Relaxed structures from a DFT study of the coincidence interface of C54 TiSi2(001) with N-terminated TiN(111)

They can include metastable forms and reference structures, such as a clean host or a free molecule. Learned potentials proposed many of the starting structures, and made any amorphous part.

A periodic cell (N76Si80Ti97), relaxed in r2SCAN with the first 59 atoms held:
253
Lattice="11.873 4.1324 0 2.3153 12.3972 0 0.3667 0.0164 21.0143" pbc="T T T"
Si 6.387 12.348 0.488
Si 3.897 8.52 0.583
Ti 8.846 11.004 0.603
Ti 3.924 11.207 0.567
Si 8.74 5.501 0.736
Ti 11.046 15.262 0.75
Si 1.609 1.84 0.814
Ti 4.082 2.898 0.788
Si 6.398 4.281 0.845
Si 4.023 5.734 0.787
Ti 6.514 6.999 0.76
Ti 11.202 7.108 0.809
Si 8.907 8.343 0.818
Si 6.306 9.82 0.833
Si 8.775 14.176 0.828
Si 11.416 4.545 0.891
Si 11.332 9.66 0.921
Si 11.132 12.055 0.882
Si 12.975 13.608 0.884
Si 1.769 4.226 1.019
Ti 1.606 7.007 0.962
Ti 5.229 10.43 18.933
Ti 6.8 12.851 18.9
Ti 1.632 0.643 18.973
Ti 6.098 2.881 18.993
Ti 3.222 3.057 19.021
Ti 10.653 5.03 19.018
Ti 7.735 5.266 18.966
Ti 4.853 5.468 19.001
Ti 12.217 7.41 19
Ti 9.33 7.655 18.968
Ti 6.475 7.859 18.957
Ti 3.554 8.08 18.957
Ti 10.919 10.039 19.03
Ti 8.047 10.242 19
Ti 9.658 12.68 19.034
Ti 11.325 15.057 19.019
Ti 1.911 5.684 19.068
Ti 2.35 10.666 19.059
Ti 12.543 12.437 19.066
N 4.612 2.091 20.041
N 7.852 6.933 20.047
N 1.736 2.264 20.097
N 10.729 6.679 20.065
N 2.11 7.337 20.079
N 6.579 9.476 20.119
N 6.24 4.533 20.157
N 3.83 9.654 20.232
N 10.96 11.766 20.201
N 8.076 11.988 20.22
N 5.418 12.112 20.153
N 9.838 14.345 20.21
N 9.131 4.404 20.278
N 12.22 9.037 20.307
N 9.386 9.314 20.266
N 12.733 14.187 20.318
N 14.391 16.414 20.257
N 4.943 7.099 20.639
N 3.347 4.716 20.671
Ti 2.795 9.039 2.824
Si 7.56 11.8 2.844
Ti 5.243 13.23 2.8
Ti 9.977 4.921 2.908
Ti 5.23 4.967 2.933
Si 5.195 7.682 2.933
Ti 7.587 9.039 2.873
Si 5.211 10.553 2.896
Si 2.759 11.754 2.9
Ti 9.938 13.179 2.896
Si 0.56 2.238 3.039
Si 5.28 2.226 3.028
Si 7.552 3.523 2.996
Si 2.884 3.564 3.029
Si 2.928 6.301 2.987
Si 7.683 6.331 2.99
Si 9.941 7.62 3.009
Si 9.973 10.411 2.967
Si 12.348 14.656 2.959
Ti 12.393 9.062 3.084
Si 12.284 11.737 3.128
Ti 5.242 9.087 5.021
Si 2.901 10.452 5.037
Si 7.657 10.462 4.978
Si 5.167 11.837 4.991
Ti 0.518 0.772 5.077
Si 2.923 2.176 5.079
Si 5.19 3.532 5.131
Si 9.929 3.536 5.109
Ti 2.862 4.943 5.149
Ti 7.61 4.924 5.139
Si 10.033 6.312 5.105
Si 5.279 6.362 5.104
Si 7.614 7.644 5.08
Si 2.827 7.67 5.069
Ti 10.016 9.036 5.112
Si 9.977 11.767 5.107
Ti 7.574 13.179 5.098
Ti 12.333 13.224 5.11
Si 9.975 14.591 5.117
Si 12.324 7.638 5.167
Si 12.415 10.476 5.201
Si 6.476 8.385 7.142
Si 1.835 8.567 7.147
Ti 6.45 11.166 7.092
Si 11.143 5.445 7.184
Si 4.047 9.763 7.164
Si 8.788 9.766 7.159
Si 4.095 12.508 7.172
Si 8.842 12.519 7.227
Ti 13.536 15.238 7.231
Si 3.976 1.462 7.275
Ti 1.651 2.805 7.258
Ti 6.396 2.848 7.335
Si 4.041 4.235 7.305
Si 8.834 4.217 7.266
Si 1.571 5.445 7.276
Si 6.342 5.55 7.262
Ti 4.04 7.037 7.296
Ti 8.841 6.955 7.295
Si 11.216 8.454 7.277
Si 11.129 13.841 7.28
Ti 11.197 11.071 7.357
Si 11.136 6.83 9.125
Si 1.81 7.188 9.074
Si 8.444 8.518 9.234
Si 6.358 9.771 9.153
Ti 6.394 7.012 9.336
Ti 8.782 11.034 9.344
Ti 4.05 11.183 9.302
Si 4.682 2.94 9.432
Si 11.279 4.137 9.355
Si 3.818 5.677 9.419
Si 11.083 12.57 9.401
Si 2.387 1.5 9.495
Si 1.76 3.95 9.509
Si 6.653 4.398 9.53
Si 8.791 5.496 9.475
Si 4.333 8.547 9.497
Si 6.459 12.171 9.475
Si 8.857 13.728 9.456
Si 13.481 13.991 9.488
Ti 11.156 15.227 9.454
Si 11.497 10.22 9.959
Si 9.668 9.245 11.132
Si 8.154 6.983 11.18
Si 3.275 9.704 11.204
Ti 1.927 5.737 11.454
Si 5.814 8.146 11.486
Si 7.461 10.803 11.463
Ti 12.626 12.477 11.515
Ti 6.155 2.849 11.643
Ti 3.223 3.012 11.593
Ti 10.53 5.049 11.588
Ti 5.026 5.478 11.622
Ti 12.15 7.52 11.598
Si 3.939 12.233 11.572
Ti 9.726 12.573 11.626
Si 11.381 15.076 11.905
N 6.593 9.503 12.405
N 3.391 4.773 12.646
N 4.624 2.153 12.745
N 12.065 4.137 12.663
N 2.054 7.356 12.724
N 8.149 11.852 12.734
N 1.712 2.415 12.762
N 9.17 4.221 12.835
N 6.273 4.508 12.797
N 10.748 6.676 12.753
N 5.051 7.177 12.751
N 12.377 9.083 12.766
N 11.074 11.757 12.81
N 5.189 12.149 12.806
N 12.593 14.128 12.834
N 9.888 14.321 12.783
N 7.898 6.915 12.873
N 9.454 9.316 12.856
N 3.653 9.734 12.899
Ti 3.121 1.439 13.931
Ti 3.411 6.447 13.893
Ti 12.388 10.744 13.935
Ti 7.585 3.615 14.042
Ti 4.719 3.848 14.03
Ti 1.92 4.074 13.994
Ti 12.185 5.793 13.992
Ti 9.306 5.965 13.975
Ti 6.391 6.153 14.023
Ti 10.874 8.346 13.964
Ti 7.98 8.584 13.993
Ti 5.031 8.801 14.03
Ti 2.145 8.976 13.975
Ti 9.593 10.965 14.01
Ti 6.615 11.255 13.965
Ti 8.249 13.588 13.956
Ti 3.771 11.406 14.063
Ti 11.147 13.356 14.109
Ti 12.879 15.739 14.093
N 6.106 2.86 15.249
N 4.837 5.488 15.242
N 1.962 5.713 15.247
N 12.25 7.451 15.243
N 9.35 7.644 15.236
N 6.461 7.861 15.225
N 3.561 8.067 15.232
N 8.053 10.253 15.208
N 5.184 10.462 15.235
N 6.786 12.87 15.226
N 1.621 0.697 15.265
N 3.227 3.086 15.257
N 10.652 5.035 15.251
N 7.761 5.246 15.267
N 10.954 10.028 15.268
N 2.31 10.648 15.294
N 12.554 12.412 15.276
N 9.658 12.643 15.266
N 11.327 15.042 15.303
Ti 4.608 2.155 16.472
Ti 1.726 2.368 16.51
Ti 11.98 4.085 16.548
Ti 9.13 4.306 16.514
Ti 6.229 4.52 16.549
Ti 3.359 4.758 16.524
Ti 10.723 6.692 16.501
Ti 7.823 6.912 16.475
Ti 4.97 7.122 16.472
Ti 2.084 7.331 16.541
Ti 12.337 9.094 16.513
Ti 9.452 9.32 16.49
Ti 6.571 9.519 16.479
Ti 3.687 9.753 16.497
Ti 8.194 11.894 16.464
Ti 5.293 12.121 16.463
Ti 12.706 14.089 16.548
Ti 9.819 14.315 16.52
Ti 11.07 11.702 16.563
N 3.113 1.42 17.709
N 12.122 5.752 17.747
N 6.326 6.181 17.745
N 10.84 8.386 17.743
N 7.945 8.581 17.712
N 5.076 8.774 17.707
N 6.694 11.18 17.684
N 8.31 13.599 17.713
N 7.627 3.578 17.758
N 4.718 3.809 17.759
N 1.852 4.032 17.766
N 9.238 5.976 17.752
N 3.456 6.399 17.779
N 2.189 9.003 17.784
N 12.45 10.757 17.797
N 9.553 10.986 17.778
N 3.823 11.391 17.759
N 11.183 13.379 17.791
N 12.825 15.749 17.789

A periodic cell (N76Si80Ti97), relaxed in r2SCAN with the first 59 atoms held:
253
Lattice="11.873 4.1324 0 2.3153 12.3972 0 0.3667 0.0164 21.0143" pbc="T T T"
Si 6.387 12.348 0.488
Si 3.897 8.52 0.583
Ti 8.846 11.004 0.603
Ti 3.924 11.207 0.567
Si 8.74 5.501 0.736
Ti 11.046 15.262 0.75
Si 1.609 1.84 0.814
Ti 4.082 2.898 0.788
Si 6.398 4.281 0.845
Si 4.023 5.734 0.787
Ti 6.514 6.999 0.76
Ti 11.202 7.108 0.809
Si 8.907 8.343 0.818
Si 6.306 9.82 0.833
Si 8.775 14.176 0.828
Si 11.416 4.545 0.891
Si 11.332 9.66 0.921
Si 11.132 12.055 0.882
Si 12.975 13.608 0.884
Si 1.769 4.226 1.019
Ti 1.606 7.007 0.962
Ti 5.229 10.43 18.933
Ti 6.8 12.851 18.9
Ti 1.632 0.643 18.973
Ti 6.098 2.881 18.993
Ti 3.222 3.057 19.021
Ti 10.653 5.03 19.018
Ti 7.735 5.266 18.966
Ti 4.853 5.468 19.001
Ti 12.217 7.41 19
Ti 9.33 7.655 18.968
Ti 6.475 7.859 18.957
Ti 3.554 8.08 18.957
Ti 10.919 10.039 19.03
Ti 8.047 10.242 19
Ti 9.658 12.68 19.034
Ti 11.325 15.057 19.019
Ti 1.911 5.684 19.068
Ti 2.35 10.666 19.059
Ti 12.543 12.437 19.066
N 4.612 2.091 20.041
N 7.852 6.933 20.047
N 1.736 2.264 20.097
N 10.729 6.679 20.065
N 2.11 7.337 20.079
N 6.579 9.476 20.119
N 6.24 4.533 20.157
N 3.83 9.654 20.232
N 10.96 11.766 20.201
N 8.076 11.988 20.22
N 5.418 12.112 20.153
N 9.838 14.345 20.21
N 9.131 4.404 20.278
N 12.22 9.037 20.307
N 9.386 9.314 20.266
N 12.733 14.187 20.318
N 14.391 16.414 20.257
N 4.943 7.099 20.639
N 3.347 4.716 20.671
Ti 2.799 9.062 2.829
Ti 5.244 13.248 2.804
Ti 9.981 4.936 2.905
Ti 5.235 4.988 2.93
Si 5.199 7.705 2.926
Ti 7.593 9.066 2.874
Si 5.215 10.576 2.895
Si 2.76 11.761 2.896
Si 7.557 11.822 2.854
Ti 9.943 13.2 2.899
Si 5.281 2.243 3.033
Si 0.552 2.266 3.02
Si 7.555 3.54 2.997
Si 2.896 3.594 3.022
Si 2.933 6.331 2.987
Si 7.68 6.349 2.984
Si 9.944 7.644 3
Si 9.975 10.44 2.963
Si 12.354 14.674 2.96
Ti 12.399 9.093 3.074
Si 12.289 11.767 3.125
Ti 0.505 0.809 5.041
Ti 5.216 9.115 5.012
Si 7.625 10.49 4.998
Si 5.151 11.853 4.998
Si 2.898 2.206 5.056
Si 5.189 3.565 5.127
Si 9.938 3.557 5.127
Ti 7.607 4.95 5.135
Ti 2.847 4.978 5.134
Si 10.01 6.329 5.088
Si 5.264 6.39 5.1
Si 2.809 7.702 5.075
Si 7.594 7.672 5.06
Si 12.304 7.68 5.134
Ti 9.983 9.07 5.094
Si 2.868 10.494 5.064
Si 9.959 11.795 5.107
Ti 7.552 13.207 5.122
Ti 12.316 13.25 5.115
Si 9.975 14.621 5.123
Si 12.396 10.507 5.191
Si 11.127 5.495 7.147
Si 6.456 8.412 7.114
Ti 6.432 11.231 7.129
Si 4.046 12.568 7.135
Ti 1.64 2.885 7.195
Si 11.207 8.53 7.224
Si 1.818 8.624 7.156
Si 4.05 9.804 7.154
Si 8.77 9.799 7.158
Si 8.833 12.55 7.246
Si 3.983 1.614 7.265
Ti 6.399 2.89 7.343
Si 4.027 4.275 7.282
Si 8.856 4.281 7.269
Si 1.574 5.511 7.263
Si 6.342 5.585 7.251
Ti 8.817 7.003 7.263
Ti 4.03 7.077 7.302
Ti 11.188 11.116 7.349
Si 11.125 13.874 7.286
Ti 13.532 15.315 7.335
Si 11.137 6.951 9.018
Si 1.805 7.236 9.075
Si 6.329 9.752 9.118
Si 8.415 8.532 9.224
Ti 4.002 11.243 9.215
Si 2.442 1.612 9.311
Ti 6.342 7.049 9.312
Ti 8.756 11.049 9.35
Si 4.738 3.03 9.44
Si 3.788 5.657 9.41
Si 11.071 12.588 9.402
Ti 11.158 15.245 9.435
Si 1.737 4.006 9.462
Si 6.72 4.445 9.534
Si 8.873 5.552 9.472
Si 4.279 8.587 9.523
Si 8.846 13.74 9.462
Si 11.277 4.34 9.647
Si 13.488 14.027 9.56
Si 6.378 12.07 9.69
Si 11.479 10.254 9.953
Si 9.678 9.201 11.12
Si 8.128 6.982 11.155
Si 3.389 9.936 11.218
Ti 1.914 5.715 11.445
Ti 3.248 3.008 11.531
Ti 12.109 7.499 11.535
Si 5.777 8.161 11.479
Si 7.484 10.78 11.507
Ti 12.605 12.444 11.533
Ti 6.173 2.855 11.634
Ti 5.027 5.471 11.602
Ti 9.718 12.57 11.627
Ti 3.996 12.858 11.596
Si 10.676 4.941 11.902
Si 11.404 15.033 11.892
N 6.598 9.485 12.419
N 3.388 4.755 12.631
N 4.65 2.155 12.733
N 1.714 2.299 12.667
N 10.74 6.532 12.725
N 5.046 7.17 12.745
N 2.051 7.338 12.708
N 12.37 9.037 12.74
N 11.969 4.114 12.834
N 9.277 4.216 12.751
N 6.282 4.508 12.788
N 9.46 9.295 12.848
N 11.075 11.744 12.807
N 8.163 11.841 12.758
N 12.605 14.103 12.849
N 9.909 14.331 12.772
N 7.921 6.888 12.858
N 3.648 9.728 12.903
N 5.256 12.121 12.867
Ti 3.156 1.424 13.921
Ti 1.913 3.997 13.935
Ti 3.407 6.426 13.888
Ti 12.395 10.696 13.923
Ti 7.575 3.605 14.036
Ti 4.718 3.843 14.011
Ti 6.385 6.149 14.01
Ti 10.874 8.337 13.964
Ti 7.979 8.567 13.981
Ti 5.037 8.783 14.034
Ti 2.149 8.944 13.967
Ti 9.607 10.947 14.01
Ti 6.623 11.255 14.005
Ti 3.796 11.39 14.034
Ti 8.267 13.585 13.957
Ti 12.196 5.771 14.063
Ti 9.273 5.985 14.053
Ti 11.156 13.34 14.116
Ti 12.877 15.708 14.162
N 6.114 2.859 15.239
N 4.836 5.477 15.234
N 1.968 5.677 15.219
N 12.253 7.441 15.242
N 9.353 7.638 15.238
N 6.463 7.852 15.224
N 3.562 8.048 15.227
N 8.065 10.239 15.216
N 5.187 10.451 15.242
N 6.806 12.867 15.242
N 1.637 0.681 15.274
N 3.235 3.075 15.252
N 10.652 5.025 15.283
N 7.757 5.235 15.265
N 10.959 10.009 15.263
N 2.326 10.632 15.299
N 12.559 12.392 15.273
N 9.663 12.63 15.266
N 11.318 15.031 15.307
Ti 4.62 2.153 16.471
Ti 1.738 2.369 16.515
Ti 9.131 4.296 16.525
Ti 6.242 4.519 16.537
Ti 3.361 4.753 16.516
Ti 10.73 6.686 16.512
Ti 7.826 6.906 16.47
Ti 4.969 7.111 16.469
Ti 2.086 7.324 16.541
Ti 12.343 9.082 16.502
Ti 9.458 9.293 16.474
Ti 6.573 9.512 16.483
Ti 3.689 9.74 16.492
Ti 8.21 11.888 16.479
Ti 5.297 12.116 16.471
Ti 9.83 14.308 16.52
Ti 11.075 11.688 16.558
Ti 12.704 14.076 16.564
Ti 14.302 16.474 16.56
N 3.12 1.42 17.71
N 6.327 6.18 17.745
N 10.845 8.381 17.745
N 7.947 8.577 17.714
N 5.079 8.769 17.707
N 6.699 11.174 17.686
N 8.311 13.595 17.715
N 7.629 3.575 17.761
N 4.724 3.809 17.753
N 1.856 4.03 17.768
N 12.127 5.749 17.751
N 9.239 5.971 17.754
N 3.456 6.395 17.775
N 2.191 8.996 17.785
N 12.454 10.751 17.797
N 9.558 10.973 17.775
N 3.827 11.383 17.763
N 11.183 13.367 17.792
N 12.828 15.743 17.794

A periodic cell (N76Si80Ti97), relaxed in r2SCAN with the first 59 atoms held:
253
Lattice="11.873 4.1324 0 2.3153 12.3972 0 0.3667 0.0164 21.0143" pbc="T T T"
Si 6.387 12.348 0.488
Si 3.897 8.52 0.583
Ti 8.846 11.004 0.603
Ti 3.924 11.207 0.567
Si 8.74 5.501 0.736
Ti 11.046 15.262 0.75
Si 1.609 1.84 0.814
Ti 4.082 2.898 0.788
Si 6.398 4.281 0.845
Si 4.023 5.734 0.787
Ti 6.514 6.999 0.76
Ti 11.202 7.108 0.809
Si 8.907 8.343 0.818
Si 6.306 9.82 0.833
Si 8.775 14.176 0.828
Si 11.416 4.545 0.891
Si 11.332 9.66 0.921
Si 11.132 12.055 0.882
Si 12.975 13.608 0.884
Si 1.769 4.226 1.019
Ti 1.606 7.007 0.962
Ti 5.229 10.43 18.933
Ti 6.8 12.851 18.9
Ti 1.632 0.643 18.973
Ti 6.098 2.881 18.993
Ti 3.222 3.057 19.021
Ti 10.653 5.03 19.018
Ti 7.735 5.266 18.966
Ti 4.853 5.468 19.001
Ti 12.217 7.41 19
Ti 9.33 7.655 18.968
Ti 6.475 7.859 18.957
Ti 3.554 8.08 18.957
Ti 10.919 10.039 19.03
Ti 8.047 10.242 19
Ti 9.658 12.68 19.034
Ti 11.325 15.057 19.019
Ti 1.911 5.684 19.068
Ti 2.35 10.666 19.059
Ti 12.543 12.437 19.066
N 4.612 2.091 20.041
N 7.852 6.933 20.047
N 1.736 2.264 20.097
N 10.729 6.679 20.065
N 2.11 7.337 20.079
N 6.579 9.476 20.119
N 6.24 4.533 20.157
N 3.83 9.654 20.232
N 10.96 11.766 20.201
N 8.076 11.988 20.22
N 5.418 12.112 20.153
N 9.838 14.345 20.21
N 9.131 4.404 20.278
N 12.22 9.037 20.307
N 9.386 9.314 20.266
N 12.733 14.187 20.318
N 14.391 16.414 20.257
N 4.943 7.099 20.639
N 3.347 4.716 20.671
Ti 2.814 9.074 2.827
Ti 5.263 13.261 2.805
Ti 5.249 5.002 2.929
Ti 9.998 4.958 2.911
Si 5.214 7.716 2.931
Ti 7.607 9.079 2.878
Si 5.232 10.588 2.893
Si 2.783 11.785 2.903
Si 7.578 11.834 2.857
Ti 9.961 13.211 2.893
Si 0.568 2.276 3.028
Si 5.299 2.253 3.032
Si 2.909 3.604 3.02
Si 7.573 3.557 2.997
Si 2.948 6.345 2.982
Si 7.701 6.367 2.988
Si 9.957 7.661 3.012
Si 9.991 10.451 2.967
Si 12.369 14.689 2.954
Ti 12.414 9.105 3.075
Si 12.302 11.777 3.128
Ti 5.274 9.128 5.013
Si 2.922 10.496 5.045
Si 7.687 10.503 5.001
Si 5.203 11.869 4.994
Ti 0.542 0.823 5.064
Si 2.932 2.219 5.055
Si 5.224 3.584 5.116
Si 9.973 3.575 5.118
Ti 2.885 4.992 5.127
Ti 7.642 4.965 5.137
Si 5.306 6.406 5.1
Si 10.056 6.357 5.106
Si 2.853 7.712 5.07
Si 7.647 7.684 5.078
Si 12.334 7.696 5.145
Ti 10.028 9.091 5.116
Si 10.004 11.813 5.124
Ti 7.596 13.22 5.128
Ti 12.365 13.268 5.106
Si 10.016 14.625 5.116
Si 12.436 10.524 5.195
Si 6.524 8.441 7.125
Si 4.104 9.806 7.14
Ti 6.501 11.247 7.121
Si 4.125 12.577 7.123
Ti 1.688 2.899 7.206
Si 11.2 5.51 7.197
Si 11.257 8.545 7.249
Si 1.859 8.627 7.151
Si 8.839 9.853 7.205
Si 4.044 1.649 7.265
Ti 6.441 2.931 7.306
Si 4.081 4.304 7.275
Si 8.893 4.292 7.255
Si 1.628 5.529 7.251
Si 6.377 5.609 7.26
Ti 8.885 7.034 7.3
Ti 4.071 7.088 7.299
Si 8.901 12.602 7.275
Si 11.17 13.898 7.282
Ti 13.6 15.313 7.274
Ti 11.255 11.16 7.383
Si 11.146 6.951 9.081
Si 1.846 7.263 9.078
Si 6.418 9.784 9.135
Ti 4.157 11.218 9.196
Si 2.516 1.626 9.315
Ti 6.43 7.068 9.328
Si 8.509 8.577 9.266
Si 4.776 3.012 9.435
Si 11.483 4.261 9.428
Si 3.803 5.669 9.408
Ti 11.25 15.331 9.426
Si 1.728 4.01 9.479
Si 6.723 4.451 9.526
Si 8.849 5.568 9.476
Si 4.357 8.602 9.503
Ti 8.868 11.134 9.469
Si 11.111 12.689 9.476
Si 8.983 13.839 9.458
Si 13.564 14.037 9.527
Si 6.497 12.125 9.653
Si 11.575 10.308 9.955
Si 8.136 7 11.186
Si 9.782 9.198 11.156
Si 3.445 9.957 11.204
Ti 3.247 3.011 11.534
Ti 1.939 5.724 11.453
Ti 12.092 7.532 11.547
Si 5.783 8.172 11.484
Si 7.5 10.769 11.516
Ti 12.649 12.473 11.523
Ti 6.156 2.85 11.646
Ti 10.5 5.019 11.633
Ti 5.03 5.472 11.603
Ti 3.947 12.864 11.577
Si 9.712 12.41 11.768
Si 11.369 15.03 11.882
N 6.602 9.508 12.436
N 3.39 4.758 12.633
N 4.643 2.143 12.737
N 1.713 2.309 12.662
N 5.048 7.173 12.742
N 2.043 7.346 12.706
N 8.232 11.867 12.747
N 9.876 14.147 12.659
N 9.114 4.171 12.843
N 6.274 4.487 12.789
N 10.729 6.659 12.756
N 12.375 9.064 12.763
N 11.01 11.756 12.792
N 12.573 14.093 12.836
N 14.272 16.489 12.757
N 7.895 6.907 12.876
N 9.452 9.315 12.869
N 3.647 9.717 12.892
N 5.258 12.124 12.852
Ti 3.141 1.424 13.917
Ti 1.907 3.998 13.937
Ti 3.405 6.426 13.895
Ti 12.398 10.698 13.935
Ti 4.706 3.838 14.013
Ti 12.164 5.76 13.994
Ti 9.281 5.947 13.991
Ti 6.375 6.137 14.009
Ti 10.868 8.32 13.965
Ti 7.981 8.568 14.001
Ti 5.028 8.79 14.035
Ti 2.141 8.957 13.963
Ti 6.588 11.248 14.002
Ti 3.769 11.412 13.996
Ti 8.24 13.599 14.004
Ti 7.586 3.61 14.057
Ti 9.598 10.92 14.077
Ti 12.884 15.738 14.064
Ti 11.15 13.342 14.154
N 4.831 5.476 15.238
N 1.961 5.677 15.219
N 12.247 7.43 15.235
N 9.348 7.626 15.241
N 6.456 7.848 15.226
N 3.558 8.052 15.227
N 8.049 10.241 15.22
N 5.174 10.454 15.237
N 6.79 12.865 15.243
N 1.619 0.685 15.255
N 6.102 2.854 15.252
N 3.224 3.073 15.254
N 10.642 5.022 15.258
N 7.75 5.232 15.267
N 10.961 10.008 15.276
N 2.311 10.642 15.284
N 12.556 12.389 15.271
N 9.656 12.631 15.282
N 11.316 15.029 15.305
Ti 4.607 2.151 16.479
Ti 1.727 2.362 16.508
Ti 9.123 4.282 16.511
Ti 6.225 4.506 16.541
Ti 3.351 4.756 16.513
Ti 10.723 6.686 16.507
Ti 7.817 6.901 16.476
Ti 4.964 7.111 16.475
Ti 2.079 7.33 16.536
Ti 12.335 9.09 16.503
Ti 9.456 9.304 16.498
Ti 6.581 9.511 16.487
Ti 3.692 9.742 16.489
Ti 8.201 11.887 16.481
Ti 5.293 12.117 16.457
Ti 12.692 14.075 16.547
Ti 9.81 14.301 16.533
Ti 14.293 16.47 16.548
Ti 11.071 11.695 16.565
N 3.108 1.417 17.711
N 12.122 5.745 17.744
N 9.237 5.965 17.749
N 6.324 6.174 17.744
N 10.845 8.377 17.748
N 7.947 8.57 17.714
N 5.076 8.771 17.704
N 6.692 11.175 17.688
N 8.303 13.594 17.72
N 7.624 3.573 17.76
N 4.712 3.81 17.758
N 1.85 4.026 17.764
N 3.45 6.396 17.774
N 2.191 9.002 17.778
N 12.452 10.753 17.797
N 9.555 10.978 17.783
N 3.823 11.386 17.754
N 11.181 13.373 17.793
N 12.825 15.742 17.79
